Relaxed crystal structures

ThFe4P12 (Im-3), relaxed in PBE:
{"group": "Im-3", "cell": {"a": 7.806}, "sites": [["Th", "2a", 0, 0, 0], ["Fe", "8c", 0.25, 0.25, 0.25], ["P", "24g", 0, 0.1523, 0.3511]]}

ThPt4Ge12 (Im-3), relaxed in PBE:
{"group": "Im-3", "cell": {"a": 8.704}, "sites": [["Th", "2a", 0, 0, 0], ["Pt", "8c", 0.25, 0.25, 0.25], ["Ge", "24g", 0, 0.1505, 0.3541]]}

ThPtSn (F-43m), relaxed in PBE:
{"group": "F-43m", "cell": {"a": 6.82}, "sites": [["Th", "4a", 0, 0, 0], ["Sn", "4b", 0.5, 0.5, 0.5], ["Pt", "4c", 0.25, 0.25, 0.25]]}

Th3Pt3Sb4 (I-43d), relaxed in PBE:
{"group": "I-43d", "cell": {"a": 9.954}, "sites": [["Th", "12a", 0.375, 0, 0.25], ["Pt", "12b", 0.875, 0, 0.25], ["Sb", "16c", 0.0864, 0.0864, 0.0864]]}

Th3Pt3Bi4 (I-43d), relaxed in PBE:
{"group": "I-43d", "cell": {"a": 10.136}, "sites": [["Th", "12a", 0.375, 0, 0.25], ["Pt", "12b", 0.875, 0, 0.25], ["Bi", "16c", 0.0888, 0.0888, 0.0888]]}

Th3Pd3Bi4 (I-43d), relaxed in PBE:
{"group": "I-43d", "cell": {"a": 10.116}, "sites": [["Th", "12a", 0.375, 0, 0.25], ["Pd", "12b", 0.875, 0, 0.25], ["Bi", "16c", 0.087, 0.087, 0.087]]}

Th3Ni3Bi4 (I-43d), no spin, relaxed in PBE:
{"group": "I-43d", "cell": {"a": 9.837}, "sites": [["Th", "12a", 0.375, 0, 0.25], ["Ni", "12b", 0.875, 0, 0.25], ["Bi", "16c", 0.0827, 0.0827, 0.0827]]}

Th3Pt3As4 (I-43d), relaxed in PBE:
{"group": "I-43d", "cell": {"a": 9.602}, "sites": [["Th", "12a", 0.375, 0, 0.25], ["Pt", "12b", 0.875, 0, 0.25], ["As", "16c", 0.086, 0.086, 0.086]]}

ThNiSn (F-43m), relaxed in PBE:
{"group": "F-43m", "cell": {"a": 6.586}, "sites": [["Th", "4a", 0, 0, 0], ["Sn", "4b", 0.5, 0.5, 0.5], ["Ni", "4c", 0.25, 0.25, 0.25]]}

ThRhBi (F-43m), relaxed in PBE:
{"group": "F-43m", "cell": {"a": 6.819}, "sites": [["Th", "4a", 0, 0, 0], ["Bi", "4b", 0.5, 0.5, 0.5], ["Rh", "4c", 0.25, 0.25, 0.25]]}
